Relaxed surfaces of Ag4Bi2O5 (Pnna)

Miller indices refer to the conventional cell with roughly a = 14.3 Å, b = 5.7 Å, c = 8.8 Å. A slab's termination, or an adsorbate's site, needn't be the most stable one. Unless it was free, the lattice is the bulk crystal's, which may come from another functional.

A (110) slab (32 Ag, 16 Bi and 40 O atoms), relaxed in r2SCAN with the first 39 atoms held:
88
Lattice="8.7299 0 0 0 15.4317 0 0 0 26.6652" pbc="T T F"
O 1.11 6.214 11.232
O 0.711 15.046 11.169
Ag 6.547 1.677 11.292
O 7.62 4.804 11.332
Ag 2.182 9.341 11.271
O 8.019 11.404 11.395
Ag 7.484 14.3 11.651
Ag 3.119 6.535 11.771
O 5.475 13.693 11.811
Bi 7.992 6.974 11.905
Bi 3.627 14.707 11.863
Ag 0.551 1.099 12.632
O 4.915 1.099 12.632
O 5.076 6.73 12.637
O 0.55 8.815 12.632
Ag 4.916 8.815 12.632
O 5.076 10.9 12.627
Bi 3.627 2.923 13.402
Bi 7.992 10.656 13.36
O 5.475 3.937 13.454
Ag 3.119 11.095 13.494
Ag 7.484 3.33 13.613
O 8.019 6.226 13.87
O 7.62 12.827 13.933
Ag 6.547 0.521 13.972
Ag 2.182 8.29 13.994
O 1.11 11.416 14.033
O 0.711 2.585 14.096
Ag 1.246 5.481 14.353
O 3.255 4.874 14.512
Ag 5.611 13.148 14.472
Bi 5.103 5.888 14.564
Bi 0.738 13.587 14.606
O 3.654 2.081 15.329
O 3.815 7.712 15.333
Ag 8.178 7.712 15.333
O 3.654 13.342 15.338
Ag 3.814 15.428 15.333
O 8.18 15.428 15.333
O 3.765 8.22 7.412
O 5.213 4.294 7.608
Ag 1.865 8.865 7.852
Ag 7.167 4.875 8.034
Bi 3.612 5.461 8.232
O 8.531 8.964 8.151
Ag 6.105 2.501 8.641
O 0.463 4.903 8.642
Ag 0.085 6.98 8.595
O 7.607 14.772 8.712
Bi 5.176 8.566 8.8
Bi 0.505 0.416 9.191
Ag 5.712 15.236 9.254
O 4.738 6.654 9.581
Ag 8.367 10.073 9.817
O 8.135 2.109 9.856
O 3.763 0.131 9.961
Ag 3.657 2.212 9.954
O 3.367 4.267 10.011
O 4.009 9.756 10.176
Bi 0.721 4.099 10.526
Bi 5.076 11.719 10.685
Ag 5.526 4.533 10.777
O 3.224 12.719 10.874
Ag 1.258 12.111 11.008
Bi 0.672 1.746 16.07
Ag 5.589 2.137 16.206
Ag 0.923 10.083 16.231
Bi 5.002 9.432 16.273
O 3.117 10.475 16.43
Ag 2.085 7.008 16.499
O 0.664 12.78 16.535
Ag 6.406 14.829 16.555
Bi 7.583 4.685 16.728
O 7.559 2.477 16.843
Ag 7.407 12.242 16.923
Ag 3.2 4.198 17.002
O 5.432 4.396 17.119
O 7.954 8.887 17.05
O 1.022 3.946 17.198
O 5.436 11.625 17.208
Bi 3.472 12.39 17.2
Ag 4.888 6.336 17.878
O 4.85 8.518 18.15
O 7.524 6.014 18.451
Ag 1.362 5.555 18.628
Ag 2.9 8.204 18.818
Bi 7.794 8.011 18.953
O 1.052 7.565 19.437

A (010) slab (32 Ag, 16 Bi and 40 O atoms), relaxed in r2SCAN:
88
Lattice="8.7299 0 0 0 14.2857 0 0 0 26.1314" pbc="T T F"
Ag 6.344 3.659 7.73
Bi 8.176 12.711 7.889
O 7.729 0.785 8.009
O 0.948 7.696 8.26
Bi 7.879 8.816 8.491
Bi 0.828 1.587 8.621
O 7.326 6.484 8.577
O 8.382 3.68 8.732
Ag 5.281 6.007 8.712
Ag 2.917 8.255 8.748
O 0.239 10.796 8.731
Ag 5.86 1.085 8.827
Ag 3.736 3.531 8.917
O 1.105 13.642 8.852
O 3.235 5.528 8.956
Ag 5.377 10.924 9.01
O 6.39 12.739 9.029
Ag 3.317 13.212 9.092
Bi 0.442 5.726 9.215
O 4.866 8.881 9.339
O 3.899 1.482 9.498
Ag 2.025 10.775 9.931
Ag 6.755 3.539 10.386
O 7.909 8.742 10.593
O 0.776 1.549 10.734
O 5.43 6.526 11.356
Ag 1.133 8.277 11.36
Bi 4.943 8.783 11.444
O 3.65 10.678 11.384
Ag 8.065 10.751 11.36
O 3.287 13.639 11.416
Ag 1.17 13.152 11.536
Ag 7.591 1.009 11.56
Bi 3.729 1.569 11.618
Ag 0.634 3.426 11.64
O 5.005 3.498 11.701
Bi 3.596 5.515 11.669
Bi 5.223 12.692 11.699
Ag 7.367 5.986 11.849
O 3.134 7.734 11.786
O 5.558 0.574 11.979
O 0.631 5.409 12.301
O 7.91 12.663 12.279
Ag 2.114 10.63 12.87
Ag 6.479 3.487 13.261
O 4.996 12.552 13.831
O 3.545 5.52 13.852
O 1.193 7.717 14.152
O 7.499 0.591 14.346
Ag 3.002 13.129 14.283
Bi 0.858 5.549 14.432
O 0.64 10.64 14.43
Bi 8.093 8.712 14.513
Ag 4.999 10.569 14.491
Bi 7.961 12.658 14.462
Ag 5.535 6.009 14.596
Ag 3.227 8.151 14.571
Bi 0.578 1.64 14.688
O 8.015 3.535 14.747
O 7.651 6.496 14.715
Ag 5.498 1.134 14.771
Ag 3.7 3.608 14.771
O 1.065 13.669 14.775
O 5.141 8.692 15.397
O 3.544 1.599 15.539
Ag 2.39 10.682 15.746
Ag 6.39 3.632 16.2
O 8.264 8.625 16.633
O 0.501 1.738 16.792
Bi 4.807 12.869 16.916
Ag 7.682 6.07 17.04
Ag 1.012 3.781 17.121
O 2.025 5.596 17.102
Ag 8.101 10.674 17.214
O 7.6 12.671 17.175
O 5.47 6.499 17.28
Ag 1.495 8.228 17.304
Ag 7.282 1.112 17.383
O 4.604 3.653 17.4
O 4.017 10.823 17.399
Ag 0.916 13.15 17.42
Bi 5.193 8.73 17.51
Bi 3.514 1.673 17.64
O 2.961 13.627 17.554
O 5.313 0.553 17.871
O 3.364 7.928 18.122
Bi 3.811 5.568 18.243
Ag 1.979 10.802 18.401

A (210) slab (48 Ag, 24 Bi and 60 O atoms), relaxed in r2SCAN:
132
Lattice="8.7299 0 0 0 18.4473 0 0 0 28.0176" pbc="T T F"
Ag 8.599 8.074 7.401
O 7.644 14.555 7.36
O 3.929 8.042 7.639
O 0.914 3.682 7.732
Ag 5.853 13.913 8.115
Ag 2.844 4.227 8.2
Bi 8.069 4.844 8.187
Bi 0.722 14.508 8.317
Ag 2.243 7.201 8.374
Bi 4.979 9.654 8.463
Ag 6.786 16.561 8.533
Bi 3.561 0.688 8.654
O 4.855 4.395 8.829
O 3.902 13.684 8.83
O 5.541 1.408 8.921
Ag 7.519 0.751 8.963
Ag 1.226 10.054 8.982
O 3.199 10.677 9.03
O 7.951 9.325 9.064
O 0.762 0.089 9.189
O 0.487 6.318 9.251
Ag 4.886 6.434 9.396
Ag 3.992 15.677 9.446
O 0.628 12.828 9.564
O 7.683 3.735 9.918
Ag 7.429 12.019 9.932
O 8.565 15.657 9.858
O 3.223 2.111 10.126
O 3.786 17.635 10.102
Ag 0.98 2.614 10.172
O 5.225 8.422 10.206
O 5.489 11.348 10.219
Bi 5.146 3.136 10.443
Bi 3.679 12.336 10.43
Ag 2.082 5.494 10.665
Bi 7.81 8.057 10.734
Ag 6.678 14.808 10.764
Bi 0.912 17.413 10.917
Ag 3.175 8.27 11.026
Ag 5.749 17.628 11.015
O 1.074 8.421 11.506
Ag 0.561 13.634 11.573
O 3.761 4.573 11.785
Ag 8.108 4.657 11.753
O 4.985 13.854 11.792
O 7.721 17.785 11.755
O 1.081 0.978 11.993
O 7.588 9.798 11.976
Ag 5.501 10.084 12.418
Ag 3.086 0.945 12.628
Bi 0.793 10.316 12.715
Ag 6.611 12.794 12.796
Bi 7.932 1.319 12.917
Ag 2.122 3.71 12.917
Bi 5.072 6.12 12.991
Bi 3.68 15.335 12.994
Ag 1.208 6.487 13.32
O 5.065 0.758 13.408
O 3.236 7.06 13.413
O 3.571 9.98 13.418
O 0.71 14.665 13.421
Ag 7.53 15.654 13.368
O 5.512 16.296 13.413
O 7.97 5.655 13.599
O 8.247 11.875 13.924
Ag 4.929 2.768 14.019
Ag 3.801 11.974 13.999
O 0.483 2.867 14.094
O 0.76 9.086 14.419
O 8.02 0.076 14.597
O 5.159 4.762 14.599
O 5.494 7.681 14.605
O 3.665 13.984 14.609
O 3.218 16.892 14.605
Ag 1.2 17.535 14.65
Ag 7.522 8.255 14.698
Bi 3.658 8.622 15.027
Bi 5.049 17.854 15.023
Ag 6.607 11.031 15.101
Bi 0.798 13.423 15.1
Ag 2.119 1.948 15.221
Bi 7.937 4.426 15.303
Ag 5.644 13.797 15.389
Ag 3.229 4.658 15.6
O 1.142 4.944 16.041
O 7.648 13.764 16.025
O 3.745 0.888 16.225
O 4.968 10.168 16.233
Ag 0.622 10.084 16.264
O 1.009 15.404 16.262
Ag 8.169 1.107 16.444
O 7.656 6.321 16.512
Ag 5.555 6.471 16.992
Ag 2.981 15.561 17.003
Bi 7.818 15.776 17.101
Bi 0.92 6.685 17.284
Ag 2.052 18.381 17.253
Ag 6.648 9.248 17.352
Bi 5.051 2.406 17.587
Bi 3.584 11.605 17.574
O 3.241 3.394 17.798
O 3.505 6.32 17.812
Ag 7.75 12.127 17.846
O 5.507 12.631 17.892
O 4.944 15.554 17.915
Ag 1.301 2.723 18.085
O 1.047 11.007 18.099
O 0.165 17.532 18.159
O 8.102 1.914 18.453
Ag 3.844 8.308 18.621
Ag 4.738 17.512 18.572
O 8.243 8.423 18.766
O 7.968 14.653 18.829
O 5.531 4.065 18.988
Ag 7.504 4.687 19.036
O 0.778 5.416 18.953
O 3.189 13.334 19.097
Ag 1.211 13.99 19.055
O 4.828 1.058 19.188
O 3.875 10.346 19.189
Bi 5.169 14.054 19.364
Ag 1.944 16.627 19.485
Bi 3.751 5.088 19.554
Ag 6.487 7.541 19.644
Bi 8.008 0.233 19.701
Bi 0.661 9.897 19.831
Ag 5.886 10.515 19.817
Ag 2.877 0.828 19.902
O 7.816 11.06 20.285
O 4.801 6.7 20.378
Ag 0.13 6.667 20.617
O 1.086 0.187 20.657

A (110) slab (32 Ag, 16 Bi and 40 O atoms), relaxed in r2SCAN with the first 33 atoms held:
88
Lattice="8.7299 0 0 0 15.4317 0 0 0 25.8955" pbc="T T F"
O 3.654 2.081 11.327
O 3.815 7.712 11.332
Ag 8.178 7.712 11.332
O 3.654 13.342 11.337
Ag 3.814 15.428 11.332
O 8.18 15.428 11.332
Bi 0.738 1.837 12.059
Bi 5.103 9.536 12.101
Ag 5.611 2.276 12.194
O 3.255 10.55 12.153
Ag 1.246 9.943 12.313
O 1.11 4.007 12.632
O 0.711 12.839 12.569
O 7.62 2.597 12.732
Ag 2.182 7.134 12.672
Ag 6.547 14.902 12.693
O 8.019 9.197 12.795
Ag 7.484 12.093 13.052
Ag 3.119 4.329 13.171
O 5.475 11.486 13.212
Bi 7.992 4.767 13.306
Bi 3.627 12.501 13.263
O 5.076 4.523 14.038
O 0.55 6.608 14.033
Ag 4.916 6.608 14.033
O 5.076 8.694 14.028
Ag 0.551 14.324 14.033
O 4.915 14.324 14.033
Bi 3.627 0.716 14.803
Bi 7.992 8.449 14.76
O 5.475 1.73 14.854
Ag 3.119 8.888 14.895
Ag 7.484 1.124 15.014
O 1.098 7.846 6.998
Bi 7.887 7.606 7.629
Ag 2.878 7.205 7.775
Ag 1.624 9.921 7.892
O 7.983 9.666 8.1
O 4.805 6.879 8.482
Ag 4.944 8.969 8.794
Ag 0.203 0.815 8.853
O 4.887 0.973 8.93
Bi 3.773 2.7 9.291
O 5.508 3.931 9.422
O 8.208 6.688 9.498
O 5.484 10.886 9.468
Ag 3.326 11.233 9.635
Ag 7.442 3.268 9.707
O 1.191 11.483 9.714
O 7.641 12.861 9.805
Bi 7.644 10.704 9.914
Ag 6.514 0.5 10.041
Ag 1.315 5.732 10.006
O 0.661 2.541 10.084
Ag 2.167 8.495 10.12
O 3.179 4.925 10.38
Bi 4.99 5.904 10.361
Ag 5.631 13.246 10.46
Bi 0.8 13.546 10.55
O 1.108 9.325 15.224
O 8.062 4.027 15.277
Ag 6.589 13.722 15.292
O 7.503 10.639 15.403
Ag 2.237 6.217 15.496
O 0.68 0.315 15.578
Ag 1.308 3.438 15.66
Ag 5.385 10.757 15.813
O 3.226 2.72 15.881
Bi 5.096 3.692 15.945
Bi 0.683 11.359 16.017
O 4.206 5.945 16.499
Ag 7.674 5.605 16.578
O 3.319 11.054 16.636
Ag 3.737 13.117 16.707
O 3.783 15.197 16.696
O 8.17 13.247 16.804
Ag 5.722 15.413 17.44
Bi 0.514 14.943 17.522
O 7.011 7.199 17.711
Ag 0.479 7.664 17.752
Ag 6.31 12.508 17.798
O 2.601 8.064 17.938
O 0.572 10.477 17.904
O 7.573 0.458 18.112
O 5.045 9.218 18.124
Ag 7.176 9.78 18.051
Bi 4.855 7.053 18.186
Bi 2.982 10.021 18.466

A (010) slab (32 Ag, 16 Bi and 40 O atoms), relaxed in r2SCAN with the first 40 atoms held:
88
Lattice="8.7299 0 0 0 14.2857 0 0 0 25.4655" pbc="T T F"
O 0.711 1.643 10.814
O 8.019 8.786 10.814
O 5.475 6.509 11.294
O 3.255 13.652 11.294
Ag 7.484 1.135 11.542
Ag 1.246 8.278 11.542
Bi 3.627 1.592 11.584
Ag 0.551 3.571 11.607
O 4.915 3.571 11.607
Bi 3.627 5.551 11.63
Bi 5.103 8.735 11.584
O 3.815 10.714 11.607
Ag 8.178 10.714 11.607
Bi 5.103 12.694 11.63
Ag 7.484 6.008 11.671
Ag 1.246 13.151 11.671
O 5.475 0.634 11.92
O 3.255 7.777 11.92
O 0.711 5.5 12.4
O 8.019 12.643 12.4
Ag 6.547 3.543 13.066
Ag 2.182 10.686 13.066
O 3.654 5.5 13.732
O 5.076 12.643 13.732
O 7.62 0.634 14.212
O 1.11 7.777 14.212
Bi 0.738 1.592 14.547
Ag 3.814 3.571 14.525
O 8.18 3.571 14.525
Bi 0.738 5.551 14.502
Ag 5.611 6.008 14.46
Bi 7.992 8.735 14.547
O 0.55 10.714 14.525
Ag 4.916 10.714 14.525
Bi 7.992 12.694 14.502
Ag 3.119 13.151 14.46
Ag 5.611 1.135 14.589
Ag 3.119 8.278 14.589
O 7.62 6.509 14.838
O 1.11 13.652 14.838
Ag 6.283 3.755 7.639
Ag 2.446 10.898 7.639
O 7.73 0.654 8.352
O 0.999 7.796 8.352
O 8.328 3.74 8.587
O 3.159 5.666 8.604
O 0.402 10.883 8.587
O 5.571 12.809 8.604
Bi 0.847 1.657 8.684
Ag 5.275 6.122 8.664
O 7.391 6.582 8.692
Bi 7.883 8.8 8.684
Ag 3.455 13.265 8.664
O 1.339 13.725 8.692
Ag 5.748 1.164 8.82
Ag 3.675 3.688 8.815
Ag 2.982 8.307 8.82
Ag 5.055 10.831 8.815
Bi 0.577 5.698 9.119
Bi 8.153 12.841 9.119
O 3.77 1.671 9.434
O 4.96 8.814 9.434
Ag 6.666 3.615 10.271
Ag 2.064 10.758 10.271
O 3.496 1.489 15.171
O 5.234 8.632 15.171
Ag 6.464 3.766 16.028
Ag 2.265 10.909 16.028
O 0.577 1.647 16.644
O 8.153 8.79 16.644
O 4.43 3.984 16.851
O 4.3 11.127 16.851
Ag 7.285 1.056 17.092
Ag 1.445 8.199 17.092
Ag 0.886 3.645 17.213
Ag 7.844 10.787 17.213
O 5.271 0.464 17.342
Bi 3.365 1.41 17.278
O 3.458 7.607 17.342
Bi 5.365 8.553 17.278
O 1.549 5.561 17.512
Ag 8.026 6.033 17.48
O 5.88 6.5 17.546
O 7.18 12.704 17.512
Ag 0.704 13.176 17.48
O 2.85 13.643 17.546
Bi 3.781 5.56 18.07
Bi 4.949 12.702 18.07

A (110) slab (32 Ag, 16 Bi and 40 O atoms), relaxed in r2SCAN with the first 28 atoms held:
88
Lattice="8.7299 0 0 0 15.4317 0 0 0 25.4903" pbc="T T F"
O 3.654 2.081 11.39
O 3.815 7.712 11.395
Ag 8.178 7.712 11.395
O 3.654 13.342 11.399
Ag 3.814 15.428 11.395
O 8.18 15.428 11.395
Bi 0.738 1.837 12.122
Bi 5.103 9.536 12.164
O 3.255 10.55 12.216
Ag 5.611 2.276 12.256
Ag 1.246 9.943 12.375
O 0.711 12.839 12.632
O 1.11 4.007 12.695
Ag 2.182 7.134 12.734
O 7.62 2.597 12.795
Ag 6.547 14.902 12.756
O 8.019 9.197 12.858
Ag 7.484 12.093 13.115
Ag 3.119 4.329 13.234
O 5.475 11.486 13.275
Bi 3.627 12.501 13.326
Bi 7.992 4.767 13.368
O 5.076 4.523 14.101
O 0.55 6.608 14.096
Ag 4.916 6.608 14.096
O 5.076 8.694 14.091
Ag 0.551 14.324 14.096
O 4.915 14.324 14.096
Ag 8.642 14.481 7.549
Bi 4.079 14.53 7.6
O 2.006 15.067 7.566
O 6.624 13.81 7.731
O 1.159 8.051 7.888
Ag 3.089 7.254 8.003
Bi 7.869 7.364 7.966
Bi 7.221 11.816 8.23
Ag 1.144 10.133 8.446
O 5.051 6.888 8.645
O 7.423 9.179 8.728
Ag 1.269 1.078 8.842
O 4.652 0.571 8.877
Ag 5.027 9.123 8.932
Ag 3.396 11.929 8.912
O 1.381 12.149 8.948
O 5.325 11.281 8.951
Bi 3.663 2.954 9.479
O 5.536 3.867 9.564
Ag 7.445 3.147 9.767
O 8.007 6.334 9.815
Ag 6.577 0.306 9.912
O 0.691 2.581 10.153
Ag 2.061 8.372 10.233
O 7.67 12.516 10.209
Ag 1.207 5.542 10.266
O 3.22 4.909 10.372
Bi 5.083 5.961 10.514
Bi 0.747 13.593 10.637
Ag 5.685 13.068 10.785
Ag 3.045 8.968 14.706
Bi 7.983 8.443 14.854
Bi 3.647 0.643 14.976
O 5.51 1.696 15.118
Ag 7.523 1.063 15.224
O 8.039 4.023 15.338
O 1.06 9.52 15.282
Ag 6.669 13.664 15.258
Ag 2.153 6.298 15.578
O 0.723 0.27 15.676
Ag 1.285 3.458 15.723
O 3.194 2.737 15.927
Bi 5.067 3.65 16.011
O 7.349 9.887 16.542
O 3.405 10.755 16.539
Ag 7.461 5.526 16.648
O 4.078 6.033 16.613
Ag 5.333 10.107 16.578
Ag 3.703 12.913 16.558
O 1.307 12.857 16.762
O 3.679 15.148 16.846
Ag 7.586 11.903 17.044
Bi 1.509 10.22 17.261
Bi 0.861 14.672 17.524
Ag 5.641 14.782 17.487
O 7.571 13.985 17.602
O 2.106 8.226 17.759
O 6.724 6.969 17.925
Bi 4.651 7.506 17.891
Ag 0.088 7.555 17.941

A (210) slab (48 Ag, 24 Bi and 60 O atoms), relaxed in r2SCAN with the first 50 atoms held:
132
Lattice="8.7299 0 0 0 18.4473 0 0 0 27.8589" pbc="T T F"
O 7.62 2.997 11.59
O 1.11 12.22 11.59
O 3.815 8.297 11.749
Ag 8.178 8.297 11.749
Ag 0.551 17.521 11.749
O 4.915 17.521 11.749
O 1.11 4.374 11.908
O 7.62 13.598 11.908
Ag 3.119 4.524 12.517
Ag 5.611 13.747 12.517
Bi 7.992 4.904 12.774
Bi 0.738 14.128 12.774
Ag 2.182 7.352 12.861
Ag 6.547 16.576 12.861
Bi 3.627 0.592 13.019
Bi 5.103 9.816 13.019
Ag 7.484 0.92 13.34
Ag 1.246 10.143 13.34
O 5.475 1.546 13.365
O 5.076 4.456 13.403
O 3.255 10.77 13.365
O 3.654 13.68 13.403
O 0.711 0.065 13.583
O 8.019 9.289 13.583
O 0.55 6.451 14.009
Ag 4.916 6.451 14.009
Ag 3.814 15.675 14.009
O 8.18 15.675 14.009
O 8.019 3.613 14.434
O 0.711 12.837 14.434
O 5.076 8.446 14.615
O 3.654 17.67 14.615
O 3.255 2.132 14.652
Ag 1.246 2.759 14.677
O 5.475 11.356 14.652
Ag 7.484 11.983 14.677
Bi 5.103 3.087 14.998
Bi 3.627 12.31 14.998
Ag 2.182 5.55 15.157
Bi 7.992 7.998 15.243
Ag 6.547 14.774 15.157
Bi 0.738 17.222 15.243
Ag 3.119 8.379 15.5
Ag 5.611 17.602 15.5
O 1.11 8.528 16.11
O 7.62 17.752 16.11
O 3.815 4.605 16.268
Ag 8.178 4.605 16.268
Ag 0.551 13.829 16.268
O 4.915 13.829 16.268
Ag 0.08 2.577 7.34
Ag 8.65 11.8 7.34
O 0.989 7.848 7.354
O 7.741 17.071 7.354
O 4.716 2.499 7.67
O 4.014 11.723 7.67
Ag 2.891 8.005 8.101
Ag 5.839 17.229 8.101
Bi 8.111 8.638 8.233
Bi 0.619 17.862 8.233
Ag 6.445 1.723 8.386
Ag 2.285 10.947 8.386
Bi 3.693 4.118 8.519
Bi 5.037 13.342 8.519
O 4.856 8.069 8.846
O 3.874 17.292 8.846
Ag 7.486 4.505 8.965
O 5.519 5.111 9.018
Ag 1.244 13.729 8.965
O 3.211 14.335 9.018
O 0.746 3.759 9.061
O 7.984 12.983 9.061
O 8.222 0.91 9.336
O 0.508 10.134 9.336
Ag 3.8 0.878 9.426
Ag 4.93 10.102 9.426
O 8.072 7.338 9.892
O 0.658 16.562 9.892
Ag 1.302 6.441 10.108
Ag 7.428 15.665 10.108
O 3.466 2.854 10.258
O 3.281 5.758 10.334
O 5.264 12.077 10.258
O 5.449 14.982 10.334
Bi 5.104 6.764 10.445
Bi 3.626 15.987 10.445
Ag 6.574 0.008 10.636
Ag 2.156 9.231 10.636
Bi 0.834 2.519 10.739
Bi 7.896 11.743 10.739
Ag 5.546 2.792 11.015
Ag 3.184 12.016 11.015
O 1.102 0.702 16.482
O 7.627 9.926 16.482
Ag 3.187 0.785 16.905
Ag 5.543 10.009 16.905
Bi 7.94 1.124 17.348
Ag 2.081 3.69 17.276
Bi 0.789 10.347 17.348
Ag 6.649 12.914 17.276
Bi 5.098 6.024 17.606
Bi 3.632 15.247 17.606
Ag 0.95 6.598 17.847
Ag 7.78 15.821 17.847
O 5.106 0.699 17.972
O 3.624 9.923 17.972
O 3.152 6.945 18.052
O 5.578 16.169 18.052
O 7.739 5.5 18.154
O 0.991 14.724 18.154
O 0.426 2.836 18.54
O 8.304 12.06 18.54
Ag 4.843 2.664 18.587
Ag 3.887 11.888 18.587
O 0.666 9.055 18.962
O 8.064 18.279 18.962
O 4.877 4.645 19.179
O 5.451 7.738 19.192
Ag 7.42 8.403 19.151
O 3.853 13.869 19.179
O 3.279 16.962 19.192
Ag 1.31 17.627 19.151
Ag 2.242 1.794 19.357
Ag 6.487 11.018 19.357
Bi 3.478 8.447 19.455
Bi 5.252 17.671 19.455
Bi 8.074 4.192 19.772
Ag 2.88 4.688 19.831
Bi 0.656 13.415 19.772
Ag 5.85 13.911 19.831
O 0.997 5.117 20.447
O 7.733 14.341 20.447

A (111) slab (48 Ag, 24 Bi and 60 O atoms), relaxed in r2SCAN with the first 75 atoms held:
132
Lattice="10.5008 0 0 3.2431 15.087 0 0 0 31.2872" pbc="T T F"
O 12.145 10.509 11.668
O 11.122 3.978 11.824
Ag 4.95 3.363 12.054
Bi 8.244 7.981 12.188
Bi 7.043 11.272 12.4
Ag 7.093 0.803 12.534
O 0.922 0.188 12.764
O 3.142 8.745 12.921
Ag 10.814 5.563 13.152
Bi 2.994 10.996 13.212
O 12.437 13.107 13.153
Ag 1.843 2.952 13.264
O 8.392 9.945 13.328
Ag 3.397 5.492 13.452
Ag 5.022 8.012 13.52
Ag 10.269 13.035 13.452
Ag 6.48 5.366 13.733
O 8.1 12.91 13.732
Bi 7.017 15.008 13.709
O 6.173 3.3 13.821
O 7.054 7.376 13.813
O 8.554 0.818 14.05
Ag 10.272 10.161 14.25
O 10.24 7.206 14.313
Bi 13.52 14.757 14.449
O 3.304 2.018 14.457
O 5.497 0.588 14.725
Bi 9.025 2.936 14.733
Ag 1.771 7.532 14.932
O 12.304 10.487 14.869
O 10.747 1.789 15.132
O 4.99 10.317 15.369
Ag 5.563 12.327 15.449
O 5.871 14.394 15.361
Bi 5.026 2.685 15.473
O 3.943 4.783 15.45
Ag 1.775 4.658 15.73
Ag 7.022 9.682 15.662
Ag 8.647 12.202 15.73
O 3.652 7.748 15.854
Ag 10.201 14.741 15.918
O 10.108 4.587 16.029
Bi 9.05 6.697 15.97
Ag 11.731 12.13 16.03
O 8.902 8.949 16.262
O 7.878 2.418 16.418
Ag 1.707 1.803 16.648
Bi 5.001 6.421 16.782
Bi 3.8 9.712 16.994
Ag 7.093 14.33 17.128
O 11.423 13.715 17.358
O 10.399 7.184 17.514
Ag 7.571 4.003 17.746
O 9.194 11.547 17.747
Bi 10.251 9.436 17.806
Ag 9.101 1.392 17.858
O 5.149 8.385 17.922
Ag 10.654 3.932 18.046
Ag 7.025 11.475 18.046
Ag 1.779 6.452 18.114
Ag 3.237 3.806 18.327
O 4.857 11.35 18.326
Bi 3.774 13.448 18.303
O 2.929 1.74 18.415
O 3.811 5.816 18.407
O 8.554 14.345 18.644
Ag 7.029 8.601 18.844
O 6.997 5.646 18.907
Bi 10.277 13.197 19.043
O 10.562 0.458 19.051
Bi 5.781 1.376 19.327
O 5.497 14.115 19.319
Ag 9.029 5.972 19.526
O 9.061 8.927 19.463
O 7.504 0.229 19.726
O 3.11 5.172 8.169
Ag 5.017 4.563 8.469
Ag 3.479 7.124 8.635
Bi 7.912 1.089 8.901
O 6.906 3.936 8.866
Ag 6.304 6.905 8.886
O 12.473 14.652 9.342
O 3.166 8.88 9.738
O 8.973 2.52 10.02
Bi 2.033 4.513 10.068
O 6.508 0.754 10.448
Ag 5.092 8.994 10.414
O 3.608 3.318 10.524
Bi 7.599 4.046 10.746
Ag 8.983 13.912 10.723
O 7.319 6.315 10.833
Ag 3.541 14.844 10.792
O 8.307 11.93 10.893
Ag 11.754 13.523 11.087
Ag 5.067 6.166 11.23
O 6.911 9.308 11.243
Bi 1.887 8.31 11.29
Ag 10.232 11.189 11.264
O 2.839 6.132 11.373
Ag 9.963 1.999 11.958
O 13.204 12.838 20.002
O 11.121 3.288 20.083
Bi 1.724 1.057 20.192
O 12.325 8.798 20.18
Ag 8.922 3.021 20.322
Ag 5.487 10.604 20.308
Ag 2.429 10.797 20.278
O 6.748 3.033 20.351
O 10.925 6.198 20.404
Ag 3.864 8.152 20.396
Bi 5.724 5.105 20.514
Ag 8.564 10.73 20.549
Ag 6.858 13.18 20.547
O 5.798 7.41 20.829
Ag 9.083 0.179 21.111
Bi 1.522 4.733 21.55
Bi 10.883 8.023 21.469
Ag 4.06 12.813 21.767
O 8.166 12.365 21.938
O 0.499 0.136 21.973
O 6.706 9.907 22.065
O 6.824 5.408 22.277
Ag 8.714 4.706 22.587
Bi 6.839 7.702 22.628
O 1.566 6.815 22.689
Ag 10.577 2.025 22.753
Ag 4.197 10.074 22.753
O 10.653 4.136 22.969
Ag 3.404 7.456 23.248
O 5.233 12.087 23.373
Bi 7.141 11.412 23.48
O 5.223 8.108 23.813
